Relaxed structures: Fm-3m NaCl(110) on Pm-3m KMgH3(110)

1 cell of NaCl(110) on 1 of KMgH3(110), with [1-10] along [001]; the film is strained by +1.2% and +1.2% in the plane and −0.8% along its normal. The learned potential PET-MAD placed the film on the substrate, for up to three pairs of terminations. DFT then relaxed up to 6 Å on each side of the interface, with the rest of the substrate held and the rest of the film rigid, and the same atoms of each slab alone.

The interface (10 Cl, 21 H, 7 K, 7 Mg and 10 Na atoms), relaxed in r2SCAN+rVV10:
55
Lattice="3.9735 0 0 0 5.6194 0 0 0 51.84" pbc="T T F"
H 1.985 4.112 6.781
K 3.972 5.52 7.804
H 3.97 2.632 8.129
Mg 1.986 2.913 8.143
H 1.984 1.316 9.32
H 1.984 4.159 9.556
H 3.972 0.005 10.834
Mg 1.986 5.608 10.816
K 3.972 2.779 10.855
H 1.987 1.405 12.236
H 1.987 4.215 12.236
K 0 0 13.64
H 0 2.81 13.64
Mg 1.987 2.81 13.64
H 1.987 1.405 15.045
H 1.987 4.215 15.045
H 0 0 16.45
Mg 1.987 0 16.45
K 0 2.81 16.45
H 1.987 1.405 17.855
H 1.987 4.215 17.855
K 0 0 19.26
H 0 2.81 19.26
Mg 1.987 2.81 19.26
H 1.988 4.237 20.629
H 1.988 1.425 20.691
K 0.002 2.809 22.03
H 0.002 0.028 22.074
Mg 1.989 0.001 22.065
H 1.989 4.168 23.314
H 1.99 1.344 23.587
H 0.003 2.743 24.802
Mg 1.99 2.92 24.751
K 0.004 0.045 25.008
H 1.984 4.303 25.915
Cl 2.031 1.4 27.538
Na 2.038 4.172 27.906
Na 0.047 1.421 29.473
Cl 0.05 4.236 29.686
Cl 2.036 1.439 31.525
Na 2.037 4.25 31.598
Na 0.05 1.443 33.51
Cl 0.05 4.253 33.51
Cl 2.037 1.443 35.457
Na 2.037 4.253 35.457
Na 0.05 1.443 37.404
Cl 0.05 4.253 37.404
Cl 2.037 1.443 39.351
Na 2.037 4.253 39.351
Na 0.046 1.444 41.267
Cl 0.051 4.253 41.313
Cl 2.036 1.444 43.228
Na 2.043 4.256 43.32
Na 0.046 1.447 45.015
Cl 0.055 4.253 45.209

The strained slab of Fm-3m NaCl(110) alone (10 Cl and 10 Na atoms), relaxed in r2SCAN+rVV10:
20
Lattice="3.9735 0 0 0 5.6194 0 0 0 30.72" pbc="T T F"
Cl 2.033 1.464 6.579
Na 2.038 4.281 6.769
Na 0.049 1.465 8.466
Cl 0.049 4.273 8.563
Cl 2.043 1.461 10.484
Na 2.031 4.274 10.529
Na 0.05 1.463 12.443
Cl 0.05 4.273 12.443
Cl 2.037 1.463 14.389
Na 2.037 4.273 14.389
Na 0.05 1.463 16.336
Cl 0.05 4.273 16.336
Cl 2.037 1.463 18.283
Na 2.037 4.273 18.283
Na 0.046 1.464 20.199
Cl 0.051 4.273 20.245
Cl 2.036 1.464 22.161
Na 2.043 4.276 22.252
Na 0.046 1.467 23.947
Cl 0.055 4.273 24.141
